Relaxed structures: NaCoNi2O6

Films of NaCoNi2O6 were cut with (010) or (100) faces. Each has the bulk's composition, and bare surfaces. Indices refer to the conventional cell of the ordered crystal (C2/m). The in-plane lattice was held at the bulk's, and all atoms relaxed.

NaCoNi2O6 (C2/m), relaxed in PBEsol:
{"group": "C2/m", "cell": {"a": 4.823, "b": 8.366, "c": 5.838, "beta": 106.04}, "sites": [["Co", "2d", 0, 0.5, 0.5], ["Na", "2a", 0, 0, 0], ["Ni", "4h", 0, 0.1673, 0.5], ["O", "4i", 0.2217, 0, 0.6696], ["O", "8j", 0.2243, 0.3345, 0.6701]]}

NaCoNi2O6 (C2/m), relaxed in r2SCAN+rVV10:
{"group": "C2/m", "cell": {"a": 4.801, "b": 8.316, "c": 5.735, "beta": 106.46}, "sites": [["Co", "2d", 0, 0.5, 0.5], ["Na", "2a", 0, 0, 0], ["Ni", "4h", 0, 0.1673, 0.5], ["O", "4i", 0.2217, 0, 0.6749], ["O", "8j", 0.228, 0.333, 0.6753]]}

The (010) surface of NaCoNi2O6 (C2/m), 12.5 Å film, spin-polarized, relaxed in r2SCAN:
30
Lattice="5.8205 -0.0081 0 -1.3351 4.6238 0 0 0 24.1646" pbc="T T F"
O 3.588 1.137 6.642
Ni 2.243 2.308 6.632
O 0.897 3.479 6.642
Co 2.91 -0.004 7.842
O 1.487 1.236 7.961
Na -0.668 2.312 8
O 2.998 3.38 7.961
O 3.594 1.04 9.304
Ni 2.243 2.308 9.307
O 0.892 3.576 9.304
Ni 2.91 -0.004 10.686
O 1.545 1.26 10.694
O 2.94 3.356 10.694
Na 0 0 12.082
O 3.621 1.013 12.082
Co 2.243 2.308 12.082
O 0.865 3.603 12.082
Ni 2.91 -0.004 13.478
O 1.545 1.26 13.471
O 2.94 3.356 13.471
O 3.594 1.04 14.86
Ni 2.243 2.308 14.857
O 0.892 3.576 14.86
O 1.487 1.236 16.204
Na -0.668 2.312 16.165
O 2.998 3.38 16.204
Co 2.91 -0.004 16.323
O 3.588 1.137 17.523
Ni 2.243 2.308 17.533
O 0.897 3.479 17.523

The (010) surface of NaCoNi2O6 (C2/m), 12.5 Å film, spin-polarized, relaxed in PBEsol:
30
Lattice="5.838 0.0001 0 -1.3325 4.6355 0 0 0 24.1646" pbc="T T F"
O 3.592 1.158 6.633
Ni 2.253 2.318 6.63
O 0.914 3.478 6.633
Co 2.919 0 7.836
O 1.506 1.226 7.95
Na -0.666 2.318 7.974
O 3 3.409 7.95
O 3.6 1.041 9.289
Ni 2.253 2.318 9.297
O 0.906 3.594 9.289
Ni 2.919 0 10.682
O 1.563 1.276 10.701
O 2.943 3.36 10.701
Na 0 0 12.082
O 3.62 1.027 12.082
Co 2.253 2.318 12.082
O 0.886 3.609 12.082
Ni 2.919 0 13.483
O 1.563 1.276 13.463
O 2.943 3.36 13.463
O 3.6 1.041 14.875
Ni 2.253 2.318 14.868
O 0.906 3.594 14.875
O 1.506 1.226 16.214
Na -0.666 2.318 16.19
O 3 3.409 16.214
Co 2.919 0 16.329
O 3.592 1.158 17.532
Ni 2.253 2.318 17.534
O 0.914 3.478 17.532

The (010) surface of NaCoNi2O6 (C2/m), 12.5 Å film, spin-polarized, relaxed in r2SCAN+rVV10:
30
Lattice="5.7333 -0.0301 0 -1.3325 4.6128 0 0 0 24.1646" pbc="T T F"
O 3.545 1.121 6.649
Ni 2.2 2.291 6.639
O 0.856 3.462 6.649
Co 2.867 -0.015 7.851
O 1.445 1.221 7.97
Na -0.666 2.306 8.02
O 2.956 3.362 7.97
O 3.552 1.027 9.313
Ni 2.2 2.291 9.313
O 0.849 3.556 9.313
Ni 2.867 -0.015 10.69
O 1.501 1.245 10.695
O 2.9 3.338 10.695
Na 0 0 12.082
O 3.578 1.002 12.082
Co 2.2 2.291 12.082
O 0.823 3.581 12.082
Ni 2.867 -0.015 13.475
O 1.501 1.245 13.469
O 2.9 3.338 13.469
O 3.552 1.027 14.852
Ni 2.2 2.291 14.851
O 0.849 3.556 14.852
Na -0.666 2.306 16.144
O 1.445 1.221 16.195
O 2.956 3.362 16.195
Co 2.867 -0.015 16.314
O 3.545 1.121 17.515
Ni 2.2 2.291 17.526
O 0.856 3.462 17.515

The (010) surface of NaCoNi2O6 (C2/m), 12.5 Å film, spin-polarized, relaxed in HSE06:
30
Lattice="5.8899 0.022 0 -1.3271 4.6044 0 0 0 24.1646" pbc="T T F"
O 3.622 1.133 6.666
Ni 2.281 2.313 6.656
O 0.941 3.494 6.666
Co 2.945 0.011 7.864
O 1.533 1.252 7.983
Na -0.664 2.302 7.993
O 3.03 3.374 7.983
O 3.621 1.056 9.326
Ni 2.281 2.313 9.324
O 0.942 3.571 9.326
Ni 2.945 0.011 10.694
O 1.589 1.264 10.689
O 2.973 3.363 10.689
Na 0 0 12.082
O 3.653 1.008 12.082
Co 2.281 2.313 12.082
O 0.91 3.619 12.082
Ni 2.945 0.011 13.47
O 1.589 1.264 13.476
O 2.973 3.363 13.476
O 3.621 1.056 14.838
Ni 2.281 2.313 14.84
O 0.942 3.571 14.838
O 1.533 1.252 16.181
Na -0.664 2.302 16.171
O 3.03 3.374 16.181
Co 2.945 0.011 16.3
O 3.622 1.133 17.498
Ni 2.281 2.313 17.509
O 0.941 3.494 17.498

The (100) surface of NaCoNi2O6 (C2/m), 9.3 Å film, relaxed in r2SCAN:
40
Lattice="8.3364 0 0 0 5.8205 0 0 0 22.0322" pbc="T T F"
O 1.388 1.21 6.534
O 6.948 1.21 6.534
O 4.168 1.177 6.555
Co 0 1.78 7.462
Ni 2.764 1.866 7.459
Ni 5.572 1.866 7.459
Na 4.168 4.941 7.727
O 1.367 2.703 8.424
O 6.969 2.703 8.424
O 4.168 2.757 8.38
O 0 0.669 8.89
O 2.792 0.691 8.885
O 5.545 0.691 8.885
Na 0 4.327 9.749
Ni 1.397 1.476 9.841
Co 4.168 1.506 9.827
Ni 6.939 1.476 9.841
O 0 2.255 10.795
O 2.771 2.287 10.811
O 5.565 2.287 10.811
O 1.397 0.212 11.221
O 4.168 0.244 11.237
O 6.939 0.212 11.221
Co 0 0.993 12.205
Ni 2.771 1.023 12.191
Ni 5.565 1.023 12.191
Na 4.168 3.992 12.283
O 1.376 1.808 13.147
O 4.168 1.83 13.142
O 6.96 1.808 13.147
O 2.801 5.616 13.609
O 5.535 5.616 13.609
O 0 5.562 13.652
Na 0 3.379 14.306
Ni 1.404 0.633 14.573
Ni 6.932 0.633 14.573
Co 4.168 0.719 14.57
O 0 1.322 15.478
O 2.78 1.289 15.498
O 5.556 1.289 15.498

The (100) surface of NaCoNi2O6 (C2/m), 9.3 Å film, relaxed in PBEsol:
40
Lattice="8.3658 0 0 0 5.838 0 0 0 22.0322" pbc="T T F"
O 1.379 1.235 6.479
O 4.183 1.184 6.502
O 6.986 1.235 6.479
Co 0 1.712 7.431
Ni 2.775 1.837 7.415
Ni 5.591 1.837 7.415
Na 4.183 4.92 7.734
O 1.362 2.647 8.379
O 7.003 2.647 8.379
O 4.183 2.706 8.35
O 0 0.628 8.889
O 2.812 0.656 8.903
O 5.553 0.656 8.903
Na 0 4.293 9.703
Ni 1.404 1.446 9.833
Ni 6.962 1.446 9.833
Co 4.183 1.479 9.816
O 0 2.238 10.777
O 2.791 2.278 10.772
O 5.574 2.278 10.772
O 1.391 0.229 11.26
O 6.974 0.229 11.26
O 4.183 0.268 11.255
Co 0 1.028 12.217
Ni 2.779 1.06 12.199
Ni 5.586 1.06 12.199
Na 4.183 4.052 12.329
O 1.37 1.85 13.129
O 4.183 1.878 13.143
O 6.995 1.85 13.129
O 0 5.639 13.682
O 2.82 5.698 13.653
O 5.545 5.698 13.653
Na 0 3.424 14.298
Ni 1.408 0.669 14.617
Ni 6.958 0.669 14.617
Co 4.183 0.794 14.602
O 0 1.322 15.53
O 2.804 1.272 15.553
O 5.562 1.272 15.553

The (100) surface of NaCoNi2O6 (C2/m), 9.3 Å film, relaxed in r2SCAN+rVV10:
40
Lattice="8.3168 0 0 0 5.7332 0 0 0 22.0322" pbc="T T F"
O 1.386 1.245 6.54
O 6.931 1.245 6.54
O 4.158 1.224 6.552
Co 0 1.807 7.474
Ni 2.757 1.893 7.471
Ni 5.56 1.893 7.471
Na 4.158 4.906 7.694
O 1.365 2.718 8.447
O 6.952 2.718 8.447
O 4.158 2.768 8.407
O 0 0.679 8.886
O 2.784 0.696 8.882
O 5.533 0.696 8.882
Ni 1.394 1.472 9.846
Co 4.158 1.5 9.832
Ni 6.923 1.472 9.846
Na 0 4.295 9.792
O 0 2.239 10.811
O 2.765 2.272 10.824
O 5.552 2.272 10.824
O 1.394 0.189 11.208
O 4.158 0.223 11.222
O 6.923 0.189 11.208
Co 0 0.962 12.201
Ni 2.765 0.989 12.186
Ni 5.552 0.989 12.186
Na 4.158 3.9 12.24
O 4.158 1.782 13.147
O 1.375 1.765 13.151
O 6.942 1.765 13.151
O 0 5.426 13.625
O 2.793 5.477 13.585
O 5.523 5.477 13.585
Na 0 3.288 14.338
Ni 1.402 0.568 14.561
Ni 6.915 0.568 14.561
Co 4.158 0.654 14.558
O 0 1.237 15.48
O 2.773 1.217 15.492
O 5.544 1.217 15.492
